Relaxed surfaces of WO3 (P4/nmm)

Miller indices refer to the conventional cell with roughly a = 5.3 Å, c = 4.0 Å. A slab's termination, or an adsorbate's site, needn't be the most stable one. Unless it was free, the lattice is the bulk crystal's, which may come from another functional.

A (001) slab (18 O and 6 W atoms), relaxed in r2SCAN with the first 10 atoms held:
24
Lattice="5.3004 0 0 0 5.3004 0 0 0 26.7134" pbc="T T F"
O 3.975 3.975 11.339
O 1.325 1.325 11.404
W 3.975 3.975 13.079
O 0 0 13.357
O 2.65 0 13.357
O 0 2.65 13.357
O 2.65 2.65 13.357
W 1.325 1.325 13.635
O 3.975 3.975 15.309
O 1.325 1.325 15.374
O 3.975 3.975 7.287
W 3.975 3.975 8.97
O 0.024 0.024 9.263
O 2.626 0.024 9.263
O 0.024 2.626 9.263
O 2.626 2.626 9.263
W 1.325 1.325 9.684
W 3.975 3.975 17.03
O 2.674 2.674 17.451
O 5.276 2.674 17.451
O 2.674 5.276 17.451
O 5.276 5.276 17.451
W 1.325 1.325 17.743
O 1.325 1.325 19.426

A (210) slab (60 O and 20 W atoms), relaxed in r2SCAN with the first 28 atoms held:
80
Lattice="7.9389 0 0 0 11.8521 0 0 0 26.5921" pbc="T T F"
O 0 0 11.518
O 3.969 0 11.518
O 0 5.926 11.518
O 3.969 5.926 11.518
W 0.278 1.778 12.111
O 2.017 1.778 12.111
W 4.247 1.778 12.111
O 5.987 1.778 12.111
O 0 3.556 12.703
O 3.969 3.556 12.703
O 0 9.482 12.703
O 3.969 9.482 12.703
O 1.952 5.333 13.296
W 3.691 5.333 13.296
O 5.922 5.333 13.296
W 7.661 5.333 13.296
O 0 1.185 13.889
O 3.969 1.185 13.889
O 0 7.111 13.889
O 3.969 7.111 13.889
W 0.278 8.889 14.481
O 2.017 8.889 14.481
W 4.247 8.889 14.481
O 5.987 8.889 14.481
O 0 4.741 15.074
O 3.969 4.741 15.074
O 0 10.667 15.074
O 3.969 10.667 15.074
O 5.824 10.948 6.732
O 7.155 1.481 7.741
O 4.556 1.477 7.858
O 4.052 7.166 7.971
O 0.034 7.267 7.998
O 1.957 2.646 8.175
W 5.838 11.773 8.193
W 3.62 2.857 8.665
O 0.151 4.697 8.661
W 7.519 2.976 8.758
O 3.814 4.648 8.763
O 5.881 3.262 9.215
O 4.539 10.917 9.204
O 7.2 10.983 9.169
W 0.256 6.547 9.527
W 4.224 6.511 9.537
O 5.987 6.328 9.646
O 2.014 6.475 9.674
O 0.212 2.322 10.269
O 3.642 2.328 10.345
O 4.023 8.343 10.26
O 0.01 8.399 10.265
O 2.037 10.15 10.699
W 3.778 10.033 10.897
W 7.627 10.051 10.925
O 5.913 9.972 11.141
O 1.943 0.695 15.451
W 3.658 0.615 15.667
W 7.747 0.633 15.695
O 6.007 0.517 15.893
O 7.612 8.339 16.247
O 0.054 2.324 16.332
O 3.98 2.268 16.327
O 4.182 8.345 16.323
O 5.984 4.192 16.918
O 2.018 4.339 16.946
W 4.225 4.119 17.065
W 0.255 4.156 17.055
O 1.911 7.405 17.377
O 3.23 11.536 17.423
O 0.569 11.602 17.388
O 7.784 6.019 17.829
W 3.549 7.691 17.834
O 4.12 5.97 17.931
W 7.59 7.81 17.928
O 5.926 8.021 18.417
W 1.869 10.746 18.399
O 4.003 3.4 18.594
O 0.082 3.501 18.621
O 0.587 9.19 18.734
O 3.186 9.186 18.851
O 1.854 11.571 19.86

A (100) slab (18 O and 6 W atoms), relaxed in r2SCAN:
24
Lattice="3.9694 0 0 0 5.3004 0 0 0 30.6412" pbc="T T F"
O 3.899 1.704 7.489
W 3.648 1.356 9.13
O 1.89 1.358 9.282
O 0.011 4.942 9.77
O 0.009 2.602 10.479
W 0.292 4.14 11.482
O 2.031 4.191 11.516
O 3.958 0.469 12.453
O 0.016 3.087 13.014
O 1.954 1.503 14.031
W 3.695 1.481 14.021
O 3.967 5.256 15.076
O 0.003 2.606 15.565
W 0.275 4.131 16.62
O 2.015 4.153 16.611
O 3.954 0.437 17.627
O 0.011 3.119 18.189
O 1.938 1.541 19.125
W 3.678 1.49 19.159
O 3.961 5.252 20.162
O 3.958 2.292 20.872
O 2.079 4.008 21.36
W 0.321 4.006 21.511
O 0.07 4.354 23.152

A (100) slab (24 O and 8 W atoms), relaxed in r2SCAN:
32
Lattice="3.9694 0 0 0 5.3004 0 0 0 35.9416" pbc="T T F"
O 3.907 1.604 7.507
W 3.656 1.281 9.154
O 1.898 1.298 9.307
O 0.014 4.875 9.8
O 0.02 2.533 10.504
W 0.296 4.06 11.515
O 2.036 4.128 11.545
O 3.96 0.404 12.49
O 0.024 3.027 13.042
W 3.699 1.399 14.05
O 1.958 1.447 14.061
O 3.961 5.24 15.154
O 0.015 2.586 15.58
W 0.275 4.04 16.684
O 2.016 4.11 16.672
O 3.955 0.371 17.738
O 0.014 3.021 18.204
W 3.695 1.39 19.257
O 1.953 1.459 19.269
O 3.954 5.236 20.362
O 0.008 2.59 20.788
W 0.271 4.05 21.892
O 2.011 4.097 21.88
O 3.945 0.377 22.899
O 0.009 3.054 23.451
W 3.673 1.41 24.427
O 1.933 1.478 24.397
O 3.949 5.183 25.437
O 3.955 2.225 26.142
O 2.071 3.948 26.634
W 0.313 3.932 26.788
O 0.062 4.254 28.434
